Relaxed surfaces of La2GdO3 (P-3m1)

Miller indices refer to the conventional cell with roughly a = 3.5 Å, c = 8.8 Å. A slab's termination, or an adsorbate's site, needn't be the most stable one. Unless it was free, the lattice is the bulk crystal's, which may come from another functional.

A (10-12) slab (6 Gd, 12 La and 18 O atoms), relaxed in r2SCAN:
36
Lattice="3.5531 0 0 0 10.8174 0 0 0 28.5728" pbc="T T F"
O 1.777 5.373 7.842
O 1.777 1.605 7.894
Gd 0 0.023 7.998
La 0 3.599 8.028
La 0 7.204 8.05
O 1.777 9.236 8.209
O 0 10.684 10.291
O 0 3.643 10.426
La 1.777 1.821 10.508
La 1.777 5.502 10.493
Gd 1.777 9.081 10.523
O 0 7.496 10.595
La 0 0.1 12.967
La 0 3.734 12.962
Gd 0 7.29 12.981
O 1.777 8.897 12.97
O 1.777 1.942 13.089
O 1.777 5.693 13.207
O 0 7.186 15.366
O 0 0.12 15.483
La 1.777 1.962 15.606
O 0 3.982 15.603
Gd 1.777 5.589 15.592
La 1.777 9.145 15.611
Gd 0 3.798 18.05
O 1.777 5.382 17.979
La 0 0.24 18.065
La 0 7.377 18.08
O 1.777 9.236 18.148
O 1.777 2.195 18.283
O 0 3.642 20.365
La 1.777 5.674 20.523
La 1.777 9.279 20.546
Gd 1.777 2.039 20.575
O 0 0.456 20.678
O 0 7.505 20.732

A (10-11) slab (16 Gd, 32 La and 48 O atoms), relaxed in r2SCAN:
96
Lattice="7.1063 0 0 3.5565 18.8233 0 0 0 27.2724" pbc="T T F"
O 1.777 2.72 8.146
O 5.33 2.72 8.146
La 3.554 1.345 8.202
La 7.107 1.345 8.202
La 5.336 10.605 8.271
La 8.889 10.605 8.271
O 3.554 8.75 8.672
O 7.107 8.75 8.672
O 5.335 18.44 9.076
O 8.888 18.44 9.076
Gd 3.559 16.832 9.329
Gd 7.112 16.832 9.329
Gd 1.777 7.397 9.361
Gd 5.33 7.397 9.361
O 3.552 5.876 9.894
O 7.105 5.876 9.894
O 5.332 15.423 9.894
O 8.885 15.423 9.894
La 1.777 3.929 10.236
La 5.33 3.929 10.236
La 3.553 13.393 10.207
La 7.107 13.393 10.207
O 5.332 11.648 10.542
O 8.885 11.648 10.542
O 3.554 2.1 10.564
O 7.107 2.1 10.564
La 3.555 9.887 11.105
La 7.108 9.887 11.105
La 1.777 0.477 11.405
La 5.33 0.477 11.405
O 1.779 7.879 11.58
O 5.332 7.879 11.58
O 3.556 17.364 11.577
O 7.11 17.364 11.577
Gd 3.554 6.369 12.218
Gd 7.107 6.369 12.218
Gd 5.333 15.832 12.231
Gd 8.886 15.832 12.231
O 1.777 4.879 12.71
O 5.33 4.879 12.71
O 3.555 14.332 12.666
O 7.108 14.332 12.666
La 5.332 12.38 13.041
La 8.885 12.38 13.041
La 3.555 2.949 13.183
La 7.108 2.949 13.183
O 3.555 10.583 13.487
O 7.108 10.583 13.487
O 1.778 1.201 13.785
O 5.331 1.201 13.785
La 1.779 8.834 14.089
La 5.332 8.834 14.089
La 3.558 18.226 14.232
La 7.111 18.226 14.232
O 3.557 6.904 14.563
O 7.11 6.904 14.563
O 5.335 16.275 14.606
O 8.888 16.275 14.606
Gd 3.557 14.775 15.042
Gd 7.111 14.775 15.042
Gd 1.779 5.414 15.054
Gd 5.333 5.414 15.054
O 3.555 3.905 15.692
O 7.108 3.905 15.692
O 5.334 13.242 15.695
O 8.887 13.242 15.695
La 3.556 11.306 15.867
La 7.11 11.306 15.867
La 1.778 1.896 16.167
La 5.331 1.896 16.167
O 3.555 0.135 16.731
O 7.108 0.135 16.731
O 5.333 9.684 16.708
O 8.886 9.684 16.708
La 3.557 7.854 17.037
La 7.11 7.854 17.037
La 5.336 17.213 17.065
La 8.89 17.213 17.065
O 1.781 5.907 17.378
O 5.334 5.907 17.378
O 3.558 15.183 17.379
O 7.112 15.183 17.379
Gd 3.556 4.386 17.912
Gd 7.109 4.386 17.912
Gd 5.331 13.774 17.943
Gd 8.885 13.774 17.943
O 3.555 12.166 18.196
O 7.108 12.166 18.196
O 1.78 3.034 18.601
O 5.333 3.034 18.601
La 3.55 1.179 19.002
La 7.104 1.179 19.002
O 3.557 9.063 19.127
O 7.11 9.063 19.127
La 5.333 10.438 19.07
La 8.886 10.438 19.07

A (10-13) slab (10 Gd, 20 La and 30 O atoms, net moment 1.6 μB), relaxed in r2SCAN with the first 22 atoms held:
60
Lattice="7.1063 0 0 -1.775 12.8185 0 0 0 25.9435" pbc="T T F"
Gd 1.778 3.956 11.023
Gd 5.331 3.956 11.023
O 0.003 5.552 11.202
O 3.556 5.552 11.202
La 1.779 7.474 11.718
La 5.332 7.474 11.718
O 0.003 9.257 12.09
O 3.556 9.257 12.09
La 1.779 11.04 12.463
La 5.332 11.04 12.463
O 1.777 0.144 12.979
O 5.33 0.144 12.979
Gd 0.002 1.74 13.158
Gd 3.555 1.74 13.158
O 1.78 3.336 13.337
O 5.333 3.336 13.337
La 0.003 5.258 13.853
La 3.556 5.258 13.853
O 1.779 7.041 14.226
O 5.332 7.041 14.226
La 0.003 8.825 14.598
La 3.556 8.825 14.598
La 0 2.916 7.959
La 3.553 2.929 7.966
O 1.781 1.564 8.19
O 5.326 1.564 8.187
O 1.76 4.545 8.828
O 5.344 4.545 8.828
Gd 3.555 6.303 8.943
Gd 0.002 6.29 8.954
O 1.781 7.788 9.095
O 5.328 7.789 9.094
La 0.002 9.662 9.658
La 3.556 9.668 9.66
O 1.777 11.426 9.883
O 5.334 11.425 9.88
La 1.776 0.371 10.275
La 5.331 0.371 10.275
O -0.002 2.374 10.719
O 3.553 2.386 10.697
O 1.776 10.748 15.132
O 5.336 10.747 15.15
Gd -0.003 12.368 15.29
Gd 3.562 12.362 15.281
O -0.004 1.124 15.519
O 3.561 1.123 15.514
La 1.782 3.112 16.025
La 5.329 3.116 16.02
O -0.001 4.924 16.387
O 3.561 4.927 16.386
La 5.332 6.643 16.674
La 1.782 6.652 16.666
O -0.005 8.481 17.224
O 3.569 8.48 17.227
Gd 1.782 10.031 17.318
Gd 5.335 10.034 17.378
O 0.035 11.633 17.497
O 3.531 11.633 17.487
La -0.011 0.587 18.146
La 3.547 0.623 18.12

A (0001) slab (4 Gd, 8 La and 12 O atoms), relaxed in r2SCAN with the first 10 atoms held:
24
Lattice="3.5531 0 0 0 6.1543 0 0 0 31.7242" pbc="T T F"
O 0 2.052 12.537
O 1.777 5.129 12.537
Gd 0 0.002 13.773
Gd 1.777 3.079 13.773
O 1.777 1.029 15.009
O 0 4.106 15.009
La 0 2.054 16.715
La 1.777 5.132 16.715
O 0 0.003 18.22
O 1.777 3.08 18.22
La 0 2.063 7.837
La 1.777 5.14 7.837
O 1.777 3.076 9.364
O 0 6.153 9.364
La 1.777 1.026 10.855
La 0 4.103 10.855
La 1.777 1.031 19.667
La 0 4.108 19.667
O 0 2.059 21.259
O 1.777 5.136 21.259
Gd 0 0.007 22.793
Gd 1.777 3.085 22.793
O 1.777 1.034 23.544
O 0 4.111 23.544
